Relaxed surfaces of ReNi2 (Immm)

Miller indices refer to the conventional cell with roughly a = 2.5 Å, b = 7.8 Å, c = 3.6 Å. A slab's termination, or an adsorbate's site, needn't be the most stable one. Unless it was free, the lattice is the bulk crystal's, which may come from another functional.

A (101) slab with H2O added as an adsorbate (H2Ni30ORe15), relaxed in r2SCAN with the first 27 atoms held:
48
Lattice="-6.4262 3.8459 0 -0.2394 -7.6917 0 0 0 22.9336" pbc="T T F"
Ni -0.189 -5.149 6.026
Ni -4.448 -2.599 6.026
Ni -0.084 -2.599 6.026
Ni -2.251 -1.303 6.026
Ni -2.147 1.246 6.026
Ni -4.313 2.543 6.026
Re -2.311 -3.861 6.091
Re -4.373 -0.015 6.091
Re -0.009 -0.015 6.091
Ni -1.646 -5.185 8.135
Ni -3.792 -3.901 8.135
Re -5.933 -2.622 8.064
Re -1.569 -2.622 8.064
Ni -3.708 -1.339 8.135
Ni -5.854 -0.055 8.135
Ni -1.49 -0.055 8.135
Re -3.632 1.224 8.064
Ni -5.77 2.507 8.135
Ni -0.955 -6.454 10.217
Re -3.096 -5.173 10.217
Ni -5.237 -3.891 10.217
Ni -0.873 -3.891 10.217
Ni -3.017 -2.608 10.217
Re -5.158 -1.327 10.217
Re -0.794 -1.327 10.217
Ni -2.935 -0.045 10.217
Ni -5.079 1.238 10.217
Ni -0.181 -5.162 12.292
Ni -4.464 -2.599 12.292
Ni -0.098 -2.603 12.29
Ni -2.247 -1.317 12.29
Ni -2.166 1.249 12.306
Ni -4.302 2.527 12.306
Re -2.325 -3.885 12.367
Re -4.373 -0.016 12.4
Re -0.019 -0.031 12.354
Re -5.943 -2.641 14.336
Re -1.577 -2.637 14.338
Ni -1.635 -5.195 14.413
Ni -3.803 -3.898 14.415
Ni -3.703 -1.38 14.382
Ni -5.89 -0.071 14.384
Ni -1.499 -0.06 14.388
Re -3.622 1.238 14.406
Ni -5.768 2.495 14.389
O -3.774 0.963 16.645
H -3.406 0.075 16.777
H -4.73 0.877 16.79

A (101) slab with NH3 added as an adsorbate (H3NNi30Re15), relaxed in r2SCAN with the first 27 atoms held:
49
Lattice="-6.4262 3.8459 0 -0.2394 -7.6917 0 0 0 22.9336" pbc="T T F"
Ni -0.189 -5.149 6.026
Ni -4.448 -2.599 6.026
Ni -0.084 -2.599 6.026
Ni -2.251 -1.303 6.026
Ni -2.147 1.246 6.026
Ni -4.313 2.543 6.026
Re -2.311 -3.861 6.091
Re -4.373 -0.015 6.091
Re -0.009 -0.015 6.091
Ni -1.646 -5.185 8.135
Ni -3.792 -3.901 8.135
Re -5.933 -2.622 8.064
Re -1.569 -2.622 8.064
Ni -3.708 -1.339 8.135
Ni -5.854 -0.055 8.135
Ni -1.49 -0.055 8.135
Re -3.632 1.224 8.064
Ni -5.77 2.507 8.135
Ni -0.955 -6.454 10.217
Re -3.096 -5.173 10.217
Ni -5.237 -3.891 10.217
Ni -0.873 -3.891 10.217
Ni -3.017 -2.608 10.217
Re -5.158 -1.327 10.217
Re -0.794 -1.327 10.217
Ni -2.935 -0.045 10.217
Ni -5.079 1.238 10.217
Ni -0.179 -5.169 12.303
Ni -4.471 -2.6 12.303
Ni -0.102 -2.602 12.293
Ni -2.245 -1.319 12.293
Ni -2.161 1.241 12.29
Ni -4.312 2.528 12.29
Re -2.322 -3.879 12.353
Re -4.39 -0.044 12.365
Re -0.014 -0.023 12.399
Re -1.582 -2.643 14.338
Re -3.643 1.205 14.333
Ni -1.646 -5.198 14.386
Ni -3.803 -3.906 14.385
Re -5.921 -2.601 14.423
Ni -3.699 -1.35 14.418
Ni -5.869 -0.051 14.417
Ni -1.527 -0.074 14.382
Ni -5.77 2.466 14.383
N -6.041 -2.81 16.633
H -0.583 -6.71 16.928
H -5.555 -3.649 16.93
H -5.604 -2 17.06
